Relaxed structures from a DFT study of these cases:
- a single Ru adatom on hydroxylated α-Al2O3(0001), with 15.3 bridging OH per nm²
- a 2-atom Ru cluster on hydroxylated α-Al2O3(0001), with 15.3 bridging OH per nm²
- a 3-atom Ru cluster on hydroxylated α-Al2O3(0001), with 15.3 bridging OH per nm²
- a 4-atom Ru cluster on hydroxylated α-Al2O3(0001), with 15.3 bridging OH per nm²
- a 5-atom Ru cluster on hydroxylated α-Al2O3(0001), with 15.3 bridging OH per nm²
- a 6-atom Ru cluster on hydroxylated α-Al2O3(0001), with 15.3 bridging OH per nm²

They can include metastable forms and reference structures, such as a clean host or a free molecule. Learned potentials proposed many of the starting structures, and made any amorphous part.

A slab (Al49H21O84Ru3, net moment 2 μB), relaxed in rev-vdW-DF2 with the first 35 atoms held:
157
Lattice="12.5758 0 0 -6.2879 10.891 0 0 0 26" pbc="T T F"
Al 0.001 0 2
Al 8.085 1.556 2
Al 3.594 3.112 2
Al -0.897 4.668 2
Al 7.187 6.224 2
Al 2.696 7.78 2
Al -1.796 9.336 2
O 11.002 0.59 2.137
O 1.299 1.069 2.137
O 3.871 1.453 2.137
O 6.511 2.146 2.137
O 9.383 2.625 2.137
O -0.621 3.009 2.137
O 2.019 3.702 2.137
O 4.892 4.181 2.137
O 7.464 4.565 2.137
O -2.472 5.258 2.137
O 0.401 5.737 2.137
O 2.972 6.121 2.137
O 5.612 6.814 2.137
O -4.091 7.293 2.137
O -1.519 7.677 2.137
O 1.121 8.369 2.137
O 3.994 8.848 2.137
O 6.565 9.233 2.137
O -3.37 9.925 2.137
O -0.498 10.404 2.137
O 2.074 10.788 2.137
Al 5.39 1.038 3.002
Al 0.899 2.594 3.002
Al 8.984 4.149 3.002
Al 4.492 5.705 3.002
Al 0.001 7.261 3.002
Al -4.49 8.817 3.002
Al 3.594 10.373 3.002
Al 2.696 0.52 3.301
Al 10.78 2.075 3.302
Al 6.289 3.629 3.301
Al 1.798 5.186 3.302
Al -2.693 6.742 3.298
Al 5.39 8.299 3.299
Al 0.898 9.855 3.301
O 4.276 0.067 4.296
O 6.79 0.556 4.297
O 9.6 0.934 4.3
O -0.218 1.623 4.302
O 2.298 2.113 4.299
O 5.109 2.491 4.298
O 7.869 3.176 4.298
O 10.383 3.669 4.3
O 0.618 4.048 4.302
O 3.376 4.734 4.302
O 5.888 5.229 4.298
O 8.705 5.6 4.297
O -1.113 6.287 4.3
O 1.399 6.778 4.302
O 4.21 7.158 4.303
O 6.964 7.846 4.294
O -3.092 8.334 4.293
O -0.281 8.711 4.298
O 2.477 9.401 4.3
O 4.992 9.892 4.3
O -4.778 10.268 4.298
Al -0.002 0.001 5.182
Al 8.085 1.554 5.182
Al 3.597 3.11 5.183
Al -0.895 4.665 5.179
Al 7.189 6.223 5.164
Al 2.696 7.779 5.179
Al -1.796 9.334 5.176
Al 5.389 1.034 5.642
Al 0.9 2.592 5.644
Al 8.983 4.147 5.643
Al 4.49 5.704 5.645
Al -0.001 7.261 5.64
Al -4.494 8.823 5.632
Al 3.589 10.377 5.641
O 8.36 0.118 6.506
O 11.188 0.475 6.51
O 1.115 0.957 6.505
O 3.87 1.676 6.503
O 6.695 2.03 6.505
O 9.203 2.519 6.507
O -0.621 3.231 6.505
O 2.205 3.592 6.51
O 4.708 4.076 6.51
O 7.445 4.778 6.479
O -2.273 5.154 6.51
O 0.214 5.638 6.528
O 2.974 6.345 6.51
O 5.792 6.712 6.527
O 8.28 7.184 6.48
O -1.522 7.883 6.5
O 1.305 8.257 6.508
O 3.807 8.746 6.506
O 6.563 9.441 6.514
O -3.181 9.822 6.48
O -0.679 10.29 6.502
Al 2.704 0.513 7.437
Al 10.784 2.07 7.445
Al 6.289 3.618 7.443
Al 1.809 5.184 7.445
Al -2.72 6.746 7.415
Al 5.374 8.305 7.432
Al 0.899 9.85 7.446
Al 7.173 6.21 7.749
Al -0.012 0.021 7.783
Al 8.064 1.573 7.781
Al 3.573 3.127 7.784
Al -0.909 4.678 7.777
Al 2.67 7.8 7.775
Al -1.817 9.351 7.77
O 8.726 5.72 8.548
O 9.609 1.085 8.632
O 5.116 2.641 8.63
O 0.633 4.195 8.627
O 4.224 7.329 8.647
O -2.995 8.229 8.566
H 7.609 8.389 8.646
O -0.279 8.845 8.619
O -4.755 10.412 8.612
O 6.92 0.44 8.665
H 4.838 0.601 8.72
O -0.417 1.544 8.691
O 2.432 1.996 8.665
H 0.349 2.16 8.721
O 7.665 3.101 8.681
O -2.05 3.565 8.67
H 8.417 3.736 8.714
O 3.179 4.656 8.697
O 6.032 5.118 8.67
H 3.95 5.267 8.732
O 1.544 6.668 8.678
H -0.545 6.886 8.709
O 6.841 7.761 8.743
O 2.279 9.324 8.692
O 5.149 9.769 8.674
H 3.029 9.961 8.715
O -2.214 10.873 8.683
O -1.284 6.224 8.764
H 7.279 0.163 9.522
H 2.801 1.702 9.513
H 5.295 2.896 9.546
H -1.697 3.292 9.533
H 6.418 4.88 9.532
H 8.847 5.928 9.511
H 1.94 6.384 9.518
H 4.308 7.675 9.549
H -2.881 8.021 9.527
H 5.519 9.541 9.545
H -4.562 10.558 9.549
H 9.768 1.345 9.551
H 0.831 4.399 9.552
H -0.156 9.057 9.556
Ru -1.761 6.169 11.002
Ru 6.95 7.356 10.964
Ru -3.607 7.076 11.511

A slab (Al49H21O84Ru3, net moment 8 μB), relaxed in PBEsol with the first 35 atoms held:
157
Lattice="12.5758 0 0 -6.2879 10.891 0 0 0 26" pbc="T T F"
Al 0.001 0 2
Al 8.085 1.556 2
Al 3.594 3.112 2
Al -0.897 4.668 2
Al 7.187 6.224 2
Al 2.696 7.78 2
Al -1.796 9.336 2
O 11.002 0.59 2.137
O 1.299 1.069 2.137
O 3.871 1.453 2.137
O 6.511 2.146 2.137
O 9.383 2.625 2.137
O -0.621 3.009 2.137
O 2.019 3.702 2.137
O 4.892 4.181 2.137
O 7.464 4.565 2.137
O -2.472 5.258 2.137
O 0.401 5.737 2.137
O 2.972 6.121 2.137
O 5.612 6.814 2.137
O -4.091 7.293 2.137
O -1.519 7.677 2.137
O 1.121 8.369 2.137
O 3.994 8.848 2.137
O 6.565 9.233 2.137
O -3.37 9.925 2.137
O -0.498 10.404 2.137
O 2.074 10.788 2.137
Al 5.39 1.038 3.002
Al 0.899 2.594 3.002
Al 8.984 4.149 3.002
Al 4.492 5.705 3.002
Al 0.001 7.261 3.002
Al -4.49 8.817 3.002
Al 3.594 10.373 3.002
Al 2.695 0.518 3.292
Al 10.78 2.074 3.293
Al 6.291 3.632 3.292
Al 1.796 5.19 3.292
Al -2.695 6.742 3.292
Al 5.389 8.298 3.295
Al 0.9 9.853 3.293
O 4.273 0.069 4.294
O 6.787 0.557 4.287
O 9.602 0.931 4.287
O -0.214 1.623 4.292
O 2.297 2.115 4.29
O 5.108 2.487 4.289
O 7.868 3.178 4.289
O 10.381 3.669 4.283
O 0.621 4.044 4.292
O 3.373 4.735 4.291
O 5.888 5.225 4.287
O 8.7 5.601 4.285
O -1.116 6.292 4.286
O 1.399 6.78 4.287
O 4.209 7.154 4.292
O 6.968 7.849 4.291
O -3.095 8.338 4.286
O -0.28 8.712 4.287
O 2.48 9.401 4.291
O 4.992 9.89 4.29
O -4.773 10.271 4.292
Al 3.594 3.115 5.147
Al 8.091 1.553 5.166
Al -0.901 4.668 5.16
Al 7.189 6.223 5.166
Al 2.695 7.778 5.174
Al -1.794 9.33 5.163
Al 6.286 10.889 5.169
Al 5.397 1.034 5.621
Al 0.892 2.601 5.627
Al 8.98 4.149 5.622
Al 4.492 5.712 5.627
Al -0.003 7.264 5.623
Al -4.5 8.813 5.623
Al 3.592 10.367 5.63
O 8.359 0.119 6.479
O 11.191 0.478 6.486
O 1.121 0.981 6.496
O 3.86 1.671 6.484
O 6.697 2.035 6.481
O 9.197 2.516 6.479
O -0.629 3.234 6.479
O 2.206 3.582 6.516
O 4.716 4.069 6.474
O 7.464 4.794 6.477
O -2.292 5.148 6.476
O 0.207 5.628 6.472
O 2.967 6.332 6.488
O 5.8 6.706 6.488
O 8.299 7.188 6.482
O -1.525 7.903 6.477
O 1.308 8.254 6.483
O 3.809 8.736 6.493
O 6.571 9.467 6.492
O -3.189 9.808 6.486
O -0.686 10.296 6.484
Al 2.693 0.496 7.376
Al 10.773 2.072 7.413
Al 6.32 3.637 7.415
Al 1.774 5.197 7.406
Al -2.695 6.744 7.41
Al 5.395 8.3 7.431
Al 0.905 9.847 7.412
Al 3.629 3.114 7.705
Al -0.94 4.687 7.739
Al 12.553 0.031 7.761
Al 8.061 1.573 7.752
Al 7.166 6.25 7.755
Al 2.673 7.792 7.771
Al -1.817 9.352 7.752
O 4.086 0.023 8.636
O 6.917 0.44 8.63
H 4.894 0.596 8.622
O 9.602 1.076 8.59
O 5.158 2.644 8.576
O 7.683 3.109 8.65
O 10.508 3.556 8.634
O 0.606 4.21 8.609
O 3.208 4.646 8.647
O 6.027 5.114 8.631
O 8.712 5.758 8.589
O -1.322 6.22 8.643
O 1.534 6.652 8.625
O 4.222 7.295 8.598
O -2.962 8.232 8.636
O -0.276 8.864 8.591
O 5.139 9.78 8.645
O -4.75 10.498 8.616
O -0.442 1.554 8.66
H 0.279 2.22 8.731
H 8.46 3.719 8.668
H 3.944 5.311 8.719
H -0.55 6.837 8.657
O 6.775 7.778 8.662
H 7.554 8.383 8.689
O 2.27 9.327 8.658
H 3.033 9.953 8.679
O 2.567 2.062 8.824
H 3.16 1.482 9.361
H 7.31 0.143 9.467
H 9.791 1.332 9.504
H 5.284 2.886 9.507
H -1.668 3.28 9.475
H 0.666 4.57 9.532
H 6.401 4.827 9.479
H 8.891 6.001 9.508
H 1.785 6.407 9.547
H 4.356 7.486 9.538
H -2.561 7.931 9.469
H -0.078 9.079 9.512
H 5.528 9.478 9.482
H -4.634 10.839 9.517
Ru 2.491 3.668 10.498
Ru 2.155 5.289 12.094
Ru 1.868 2.968 12.619

A slab (Al49H21O84Ru3, net moment 8 μB), relaxed in rev-vdW-DF2 with the first 35 atoms held:
157
Lattice="12.5758 0 0 -6.2879 10.891 0 0 0 26" pbc="T T F"
Al 0.001 0 2
Al 8.085 1.556 2
Al 3.594 3.112 2
Al -0.897 4.668 2
Al 7.187 6.224 2
Al 2.696 7.78 2
Al -1.796 9.336 2
O 11.002 0.59 2.137
O 1.299 1.069 2.137
O 3.871 1.453 2.137
O 6.511 2.146 2.137
O 9.383 2.625 2.137
O -0.621 3.009 2.137
O 2.019 3.702 2.137
O 4.892 4.181 2.137
O 7.464 4.565 2.137
O -2.472 5.258 2.137
O 0.401 5.737 2.137
O 2.972 6.121 2.137
O 5.612 6.814 2.137
O -4.091 7.293 2.137
O -1.519 7.677 2.137
O 1.121 8.369 2.137
O 3.994 8.848 2.137
O 6.565 9.233 2.137
O -3.37 9.925 2.137
O -0.498 10.404 2.137
O 2.074 10.788 2.137
Al 5.39 1.038 3.002
Al 0.899 2.594 3.002
Al 8.984 4.149 3.002
Al 4.492 5.705 3.002
Al 0.001 7.261 3.002
Al -4.49 8.817 3.002
Al 3.594 10.373 3.002
Al 2.695 0.518 3.3
Al 10.779 2.074 3.301
Al 6.291 3.632 3.3
Al 1.796 5.189 3.299
Al -2.695 6.743 3.3
Al 5.39 8.298 3.303
Al 0.9 9.854 3.301
O 4.273 0.068 4.303
O 6.789 0.557 4.297
O 9.601 0.932 4.298
O -0.215 1.623 4.303
O 2.298 2.115 4.3
O 5.108 2.488 4.297
O 7.867 3.177 4.299
O 10.383 3.668 4.294
O 0.62 4.045 4.301
O 3.372 4.733 4.3
O 5.889 5.225 4.297
O 8.7 5.602 4.295
O -1.117 6.291 4.296
O 1.4 6.78 4.297
O 4.208 7.155 4.301
O 6.968 7.847 4.301
O -3.094 8.338 4.296
O -0.282 8.714 4.297
O 2.478 9.4 4.301
O 4.993 9.89 4.3
O -4.774 10.272 4.301
Al 8.09 1.553 5.181
Al 3.596 3.114 5.16
Al -0.9 4.669 5.173
Al 7.189 6.222 5.182
Al 2.695 7.778 5.186
Al -1.796 9.332 5.178
Al 6.286 10.889 5.184
Al 5.397 1.033 5.638
Al 0.892 2.599 5.643
Al 8.979 4.148 5.639
Al 4.493 5.711 5.642
Al -0.004 7.266 5.639
Al -4.499 8.814 5.64
Al 3.592 10.369 5.647
O 8.358 0.117 6.501
O 11.19 0.48 6.506
O 1.121 0.978 6.516
O 3.861 1.67 6.502
O 6.696 2.035 6.502
O 9.2 2.518 6.502
O -0.628 3.232 6.501
O 2.203 3.585 6.534
O 4.714 4.07 6.496
O 7.462 4.79 6.5
O -2.293 5.149 6.497
O 0.21 5.632 6.494
O 2.968 6.332 6.507
O 5.797 6.706 6.507
O 8.301 7.187 6.503
O -1.526 7.9 6.499
O 1.307 8.255 6.505
O 3.811 8.736 6.511
O 6.567 9.462 6.511
O -3.19 9.811 6.505
O -0.684 10.296 6.505
Al 2.692 0.501 7.41
Al 10.776 2.071 7.443
Al 6.314 3.634 7.442
Al 1.777 5.198 7.427
Al -2.695 6.743 7.439
Al 0.904 9.848 7.441
Al 5.394 8.298 7.456
Al 3.62 3.112 7.73
Al 12.552 0.026 7.787
Al 8.062 1.573 7.78
Al -0.938 4.685 7.761
Al 7.165 6.248 7.782
Al 2.675 7.795 7.792
Al -1.817 9.352 7.779
O 9.603 1.08 8.624
O 5.146 2.645 8.609
O 0.608 4.219 8.642
O 8.71 5.756 8.621
O 4.22 7.297 8.628
O -0.276 8.865 8.624
O -4.754 10.482 8.643
O 4.083 0.013 8.668
O 6.915 0.445 8.661
H 4.877 0.598 8.675
O -0.433 1.548 8.691
O 7.678 3.105 8.682
O 10.511 3.559 8.665
H 8.447 3.718 8.715
O 3.213 4.65 8.673
O 6.017 5.118 8.656
H 3.959 5.301 8.735
O -1.318 6.215 8.675
O 1.539 6.657 8.66
H -0.556 6.837 8.703
O 6.774 7.774 8.691
O -2.963 8.234 8.664
H 7.544 8.385 8.728
O 2.272 9.324 8.69
O 5.131 9.782 8.671
H 3.032 9.948 8.724
O 2.532 2.056 8.815
H 0.3 2.194 8.777
H 3.078 1.519 9.43
H 7.276 0.174 9.52
H 9.785 1.32 9.544
H 5.281 2.863 9.544
H -1.69 3.3 9.522
H 0.629 4.597 9.55
H 6.348 4.857 9.53
H 8.884 5.98 9.546
H -2.6 7.961 9.522
H 5.482 9.508 9.533
H 1.811 6.428 9.573
H 4.36 7.482 9.569
H -0.089 9.073 9.55
H -4.632 10.774 9.56
Ru 2.521 3.714 10.582
Ru 2.396 5.249 12.314
Ru 1.847 2.91 12.668

A slab (Al49H21O84Ru4, net moment 2 μB), relaxed in r2SCAN+rVV10 with the first 35 atoms held:
158
Lattice="12.5758 0 0 -6.2879 10.891 0 0 0 26" pbc="T T F"
Al 0.001 0 2
Al 8.085 1.556 2
Al 3.594 3.112 2
Al -0.897 4.668 2
Al 7.187 6.224 2
Al 2.696 7.78 2
Al -1.796 9.336 2
O 11.002 0.59 2.137
O 1.299 1.069 2.137
O 3.871 1.453 2.137
O 6.511 2.146 2.137
O 9.383 2.625 2.137
O -0.621 3.009 2.137
O 2.019 3.702 2.137
O 4.892 4.181 2.137
O 7.464 4.565 2.137
O -2.472 5.258 2.137
O 0.401 5.737 2.137
O 2.972 6.121 2.137
O 5.612 6.814 2.137
O -4.091 7.293 2.137
O -1.519 7.677 2.137
O 1.121 8.369 2.137
O 3.994 8.848 2.137
O 6.565 9.233 2.137
O -3.37 9.925 2.137
O -0.498 10.404 2.137
O 2.074 10.788 2.137
Al 5.39 1.038 3.002
Al 0.899 2.594 3.002
Al 8.984 4.149 3.002
Al 4.492 5.705 3.002
Al 0.001 7.261 3.002
Al -4.49 8.817 3.002
Al 3.594 10.373 3.002
Al 2.696 0.521 3.28
Al 10.779 2.075 3.278
Al 6.288 3.63 3.282
Al 1.798 5.186 3.281
Al -2.693 6.741 3.279
Al 5.389 8.298 3.28
Al 0.9 9.855 3.28
O 4.274 0.065 4.284
O 6.786 0.559 4.28
O 9.594 0.932 4.276
O -0.217 1.623 4.272
O 2.3 2.115 4.278
O 5.104 2.487 4.283
O 7.867 3.178 4.281
O 10.38 3.671 4.275
O 0.617 4.043 4.278
O 3.379 4.733 4.283
O 5.89 5.228 4.282
O 8.699 5.602 4.279
O -1.113 6.289 4.279
O 1.401 6.782 4.278
O 4.21 7.155 4.281
O 6.971 7.844 4.28
O -3.093 8.341 4.279
O -0.282 8.713 4.277
O 2.48 9.4 4.279
O 4.992 9.894 4.273
O -4.774 10.266 4.279
Al -0.002 0.003 5.139
Al 7.188 6.223 5.147
Al -1.792 9.333 5.143
Al 8.085 1.554 5.156
Al 3.594 3.111 5.159
Al -0.897 4.665 5.151
Al 2.698 7.777 5.153
Al 5.39 1.04 5.617
Al 0.896 2.598 5.61
Al 8.979 4.144 5.609
Al 4.492 5.703 5.618
Al 0.006 7.257 5.61
Al -4.494 8.822 5.606
Al 3.585 10.374 5.607
O 1.105 0.962 6.445
O 8.358 0.122 6.463
O 11.181 0.479 6.451
O 3.872 1.666 6.48
O 6.695 2.034 6.472
O 9.195 2.517 6.463
O -0.625 3.234 6.457
O 2.209 3.585 6.469
O 4.709 4.072 6.474
O 7.462 4.79 6.463
O -2.29 5.142 6.46
O 0.218 5.627 6.463
O 2.976 6.343 6.47
O 5.8 6.706 6.481
O 8.299 7.195 6.469
O -1.52 7.898 6.45
O 1.309 8.256 6.466
O 3.804 8.743 6.46
O 6.561 9.447 6.463
O -3.187 9.811 6.49
O -0.683 10.3 6.474
Al 2.681 0.527 7.384
Al 10.777 2.077 7.39
Al 6.291 3.625 7.405
Al 1.802 5.18 7.396
Al -2.689 6.725 7.369
Al 5.368 8.302 7.388
Al 0.918 9.854 7.401
Al 12.529 0.019 7.695
Al 8.063 1.576 7.732
Al 3.578 3.128 7.739
Al -0.916 4.682 7.723
Al 7.177 6.221 7.713
Al 2.674 7.793 7.727
Al -1.777 9.346 7.698
H 7.532 8.42 8.476
O 6.935 0.442 8.611
O 9.608 1.098 8.559
O -0.427 1.54 8.605
O 2.446 1.992 8.598
H 0.32 2.161 8.637
O 5.116 2.653 8.582
O 7.664 3.1 8.626
O -2.054 3.56 8.592
O 0.623 4.206 8.563
O 3.169 4.651 8.631
O 6.049 5.121 8.621
O 8.714 5.801 8.579
O -1.31 6.217 8.602
O 1.546 6.664 8.604
H -0.541 6.813 8.624
O 4.222 7.337 8.587
O 6.812 7.781 8.632
O -2.879 8.225 8.629
O -0.254 8.876 8.558
O 2.285 9.319 8.623
O 5.149 9.774 8.601
O -4.788 10.477 8.557
H 8.419 3.712 8.668
H 3.918 5.268 8.676
H 3.044 9.927 8.653
O -2.249 10.813 8.694
H 4.778 0.551 8.791
H -2.431 7.799 9.379
H 7.299 0.168 9.457
H 9.799 1.294 9.476
H 2.711 1.732 9.486
H 5.274 2.905 9.492
H -1.726 3.308 9.457
H 0.79 4.424 9.48
H 6.429 4.857 9.464
H 8.79 6.113 9.491
H 1.897 6.401 9.457
H 4.342 7.663 9.482
H -0.117 9.066 9.487
H 5.5 9.567 9.485
H -4.826 10.863 9.465
Ru -3.512 9.577 10.503
Ru 7.338 8.178 10.859
Ru -3.194 9.771 12.707
Ru 7.656 8.384 13.072

A slab (Al49H21O84Ru4, net moment 8 μB), relaxed in r2SCAN+rVV10 with the first 35 atoms held:
158
Lattice="12.5758 0 0 -6.2879 10.891 0 0 0 26" pbc="T T F"
Al 0.001 0 2
Al 8.085 1.556 2
Al 3.594 3.112 2
Al -0.897 4.668 2
Al 7.187 6.224 2
Al 2.696 7.78 2
Al -1.796 9.336 2
O 11.002 0.59 2.137
O 1.299 1.069 2.137
O 3.871 1.453 2.137
O 6.511 2.146 2.137
O 9.383 2.625 2.137
O -0.621 3.009 2.137
O 2.019 3.702 2.137
O 4.892 4.181 2.137
O 7.464 4.565 2.137
O -2.472 5.258 2.137
O 0.401 5.737 2.137
O 2.972 6.121 2.137
O 5.612 6.814 2.137
O -4.091 7.293 2.137
O -1.519 7.677 2.137
O 1.121 8.369 2.137
O 3.994 8.848 2.137
O 6.565 9.233 2.137
O -3.37 9.925 2.137
O -0.498 10.404 2.137
O 2.074 10.788 2.137
Al 5.39 1.038 3.002
Al 0.899 2.594 3.002
Al 8.984 4.149 3.002
Al 4.492 5.705 3.002
Al 0.001 7.261 3.002
Al -4.49 8.817 3.002
Al 3.594 10.373 3.002
Al 2.697 0.519 3.279
Al 10.779 2.076 3.28
Al 6.289 3.632 3.281
Al 1.798 5.188 3.281
Al -2.694 6.743 3.282
Al 5.39 8.297 3.282
Al 0.899 9.854 3.282
O 4.28 0.063 4.28
O 6.789 0.557 4.283
O 9.597 0.933 4.283
O -0.221 1.621 4.274
O 2.297 2.113 4.273
O 5.106 2.487 4.278
O 7.868 3.176 4.282
O 10.381 3.67 4.281
O 0.609 4.043 4.278
O 3.381 4.735 4.274
O 5.892 5.226 4.277
O 8.7 5.6 4.281
O -1.115 6.29 4.283
O 1.399 6.782 4.281
O 4.209 7.158 4.279
O 6.973 7.842 4.276
O -3.091 8.339 4.281
O -0.283 8.713 4.284
O 2.479 9.401 4.284
O 4.987 9.899 4.276
O -4.77 10.267 4.277
Al 3.593 3.112 5.146
Al -6.286 10.89 5.134
Al 8.084 1.555 5.154
Al -0.9 4.668 5.155
Al 7.187 6.223 5.152
Al 2.698 7.777 5.156
Al -1.794 9.334 5.152
Al 5.389 1.037 5.612
Al 0.896 2.599 5.605
Al 8.979 4.152 5.613
Al 4.491 5.702 5.612
Al 0.001 7.259 5.616
Al -4.491 8.818 5.615
Al 3.589 10.373 5.616
O 1.091 0.959 6.441
O 2.212 3.603 6.432
O 6.54 9.445 6.429
O 8.362 0.122 6.473
O 11.179 0.487 6.488
O 3.871 1.662 6.462
O 6.695 2.031 6.471
O 9.194 2.521 6.47
O -0.624 3.218 6.477
O 4.711 4.068 6.462
O 7.463 4.786 6.467
O -2.286 5.141 6.472
O 0.213 5.625 6.468
O 2.974 6.346 6.463
O 5.797 6.696 6.465
O 8.302 7.188 6.468
O -1.52 7.899 6.469
O 1.307 8.257 6.471
O 3.808 8.746 6.472
O -3.166 9.822 6.471
O -0.685 10.305 6.491
Al 2.676 0.53 7.376
Al 10.762 2.079 7.389
Al 6.289 3.624 7.399
Al 1.805 5.181 7.385
Al -2.693 6.736 7.396
Al 5.391 8.289 7.392
Al 0.909 9.85 7.401
Al 8.061 1.573 7.727
Al 3.577 3.13 7.713
Al -0.911 4.689 7.733
Al 7.163 6.233 7.723
Al 2.676 7.795 7.731
Al -1.806 9.343 7.724
Al 6.269 10.881 7.687
O 2.408 2.012 8.488
O -4.752 10.415 8.457
O 6.939 0.443 8.619
O 9.612 1.112 8.588
H 0.383 2.164 8.559
O 5.109 2.64 8.565
O 7.664 3.094 8.63
O -2.033 3.547 8.612
O 0.633 4.2 8.551
O 3.17 4.646 8.618
O 6.033 5.104 8.605
O 8.706 5.768 8.572
O -1.324 6.207 8.63
O 1.543 6.663 8.6
O 4.219 7.327 8.574
O 6.763 7.755 8.616
O -2.946 8.235 8.613
H 7.525 8.356 8.645
O -0.27 8.874 8.574
O 2.275 9.317 8.635
O 5.165 9.784 8.627
H 4.851 0.614 8.678
O -0.363 1.537 8.685
H 8.408 3.719 8.653
H 3.921 5.262 8.66
H -0.568 6.817 8.662
H 3.031 9.926 8.675
O -2.183 10.871 8.722
H 1.888 6.376 9.448
H -4.657 10.307 9.434
H 7.31 0.17 9.461
H 9.718 1.407 9.493
H 2.433 1.918 9.47
H 5.223 2.87 9.488
H -1.694 3.318 9.481
H 0.862 4.293 9.476
H 6.388 4.835 9.455
H 8.863 6.015 9.483
H 4.39 7.589 9.478
H -2.605 7.963 9.469
H -0.087 9.081 9.49
H 5.588 9.524 9.457
Ru 3.304 0.091 10.885
Ru 0.227 1.021 10.884
Ru -4.94 10.073 11.74
Ru 2.165 1.901 11.769

A slab (Al49H21O84Ru4), relaxed in r2SCAN+rVV10 with the first 35 atoms held:
158
Lattice="12.5758 0 0 -6.2879 10.891 0 0 0 26" pbc="T T F"
Al 0.001 0 2
Al 8.085 1.556 2
Al 3.594 3.112 2
Al -0.897 4.668 2
Al 7.187 6.224 2
Al 2.696 7.78 2
Al -1.796 9.336 2
O 11.002 0.59 2.137
O 1.299 1.069 2.137
O 3.871 1.453 2.137
O 6.511 2.146 2.137
O 9.383 2.625 2.137
O -0.621 3.009 2.137
O 2.019 3.702 2.137
O 4.892 4.181 2.137
O 7.464 4.565 2.137
O -2.472 5.258 2.137
O 0.401 5.737 2.137
O 2.972 6.121 2.137
O 5.612 6.814 2.137
O -4.091 7.293 2.137
O -1.519 7.677 2.137
O 1.121 8.369 2.137
O 3.994 8.848 2.137
O 6.565 9.233 2.137
O -3.37 9.925 2.137
O -0.498 10.404 2.137
O 2.074 10.788 2.137
Al 5.39 1.038 3.002
Al 0.899 2.594 3.002
Al 8.984 4.149 3.002
Al 4.492 5.705 3.002
Al 0.001 7.261 3.002
Al -4.49 8.817 3.002
Al 3.594 10.373 3.002
Al 2.694 0.522 3.278
Al 10.78 2.076 3.28
Al 6.29 3.631 3.281
Al 1.797 5.187 3.282
Al -2.695 6.74 3.282
Al 5.39 8.297 3.282
Al 0.901 9.854 3.28
O 4.276 0.065 4.276
O 6.791 0.558 4.276
O 9.6 0.93 4.278
O -0.218 1.623 4.277
O 2.297 2.116 4.275
O 5.108 2.488 4.275
O 7.871 3.176 4.282
O 10.381 3.673 4.278
O 0.611 4.047 4.278
O 3.379 4.734 4.278
O 5.891 5.226 4.279
O 8.698 5.602 4.281
O -1.118 6.292 4.284
O 1.396 6.783 4.278
O 4.209 7.155 4.28
O 6.971 7.844 4.283
O -3.095 8.341 4.283
O -0.285 8.711 4.279
O 2.481 9.398 4.281
O 4.995 9.891 4.279
O -4.776 10.266 4.28
Al -0.001 0.003 5.145
Al -1.794 9.338 5.137
Al 8.093 1.552 5.154
Al 3.594 3.115 5.152
Al -0.901 4.668 5.158
Al 7.186 6.22 5.156
Al 2.696 7.774 5.155
Al 5.399 1.042 5.599
Al 0.892 2.606 5.609
Al 8.982 4.145 5.616
Al 4.487 5.702 5.616
Al -0.005 7.261 5.615
Al -4.495 8.814 5.609
Al 3.594 10.366 5.615
O 1.105 0.962 6.45
O 3.876 1.679 6.444
O 8.366 0.117 6.465
O 11.192 0.469 6.466
O 6.703 2.025 6.465
O 9.206 2.514 6.468
O -0.624 3.235 6.465
O 2.206 3.597 6.455
O 4.708 4.069 6.466
O 7.461 4.779 6.467
O -2.295 5.147 6.473
O 0.206 5.634 6.469
O 2.966 6.344 6.462
O 5.796 6.695 6.473
O 8.29 7.19 6.481
O -1.539 7.907 6.467
O 1.302 8.258 6.467
O 3.81 8.739 6.471
O 6.571 9.44 6.479
O -3.192 9.838 6.477
O -0.677 10.298 6.456
Al 2.692 0.577 7.347
Al 10.795 2.071 7.397
Al 6.29 3.606 7.399
Al 1.792 5.187 7.396
Al -2.709 6.742 7.4
Al 5.388 8.281 7.405
Al 0.912 9.85 7.399
Al 12.559 0 7.71
Al 8.081 1.568 7.726
Al 3.573 3.147 7.733
Al -0.927 4.7 7.736
Al 7.148 6.198 7.728
Al 2.669 7.795 7.729
Al -1.789 9.355 7.687
H 4.888 0.685 8.506
O 2.429 2.01 8.547
O 5.111 2.625 8.546
O 4.161 0.032 8.59
O 6.941 0.442 8.604
O 9.622 1.09 8.567
O -0.397 1.518 8.619
O 7.669 3.081 8.627
O -2.038 3.55 8.615
O 0.615 4.222 8.565
O 3.163 4.659 8.625
O 6.02 5.07 8.597
O 8.703 5.79 8.576
O -1.351 6.235 8.619
O 1.532 6.672 8.6
O 4.204 7.314 8.566
O -3.017 8.32 8.596
O -0.282 8.874 8.561
O 2.273 9.318 8.627
H -4.329 9.604 8.563
O 5.17 9.763 8.617
O -4.734 10.49 8.613
H 0.358 2.132 8.651
H 8.421 3.695 8.661
H 3.911 5.278 8.661
H -0.6 6.85 8.668
O 6.702 7.671 8.681
H 3.023 9.936 8.658
H 7.504 8.139 8.925
H 7.282 0.17 9.459
H 9.786 1.322 9.481
H 2.61 1.743 9.47
H 5.249 2.741 9.488
H -1.663 3.284 9.459
H 0.813 4.391 9.486
H 6.341 4.809 9.463
H 8.902 5.96 9.496
H 1.874 6.405 9.456
H 4.39 7.521 9.482
H -2.753 8.201 9.52
H -0.163 9.06 9.495
H 5.507 9.512 9.482
Ru -2.346 10.834 10.801
Ru -4.578 10.786 10.865
Ru -2.251 10.847 13.027
Ru -4.529 10.793 13.09
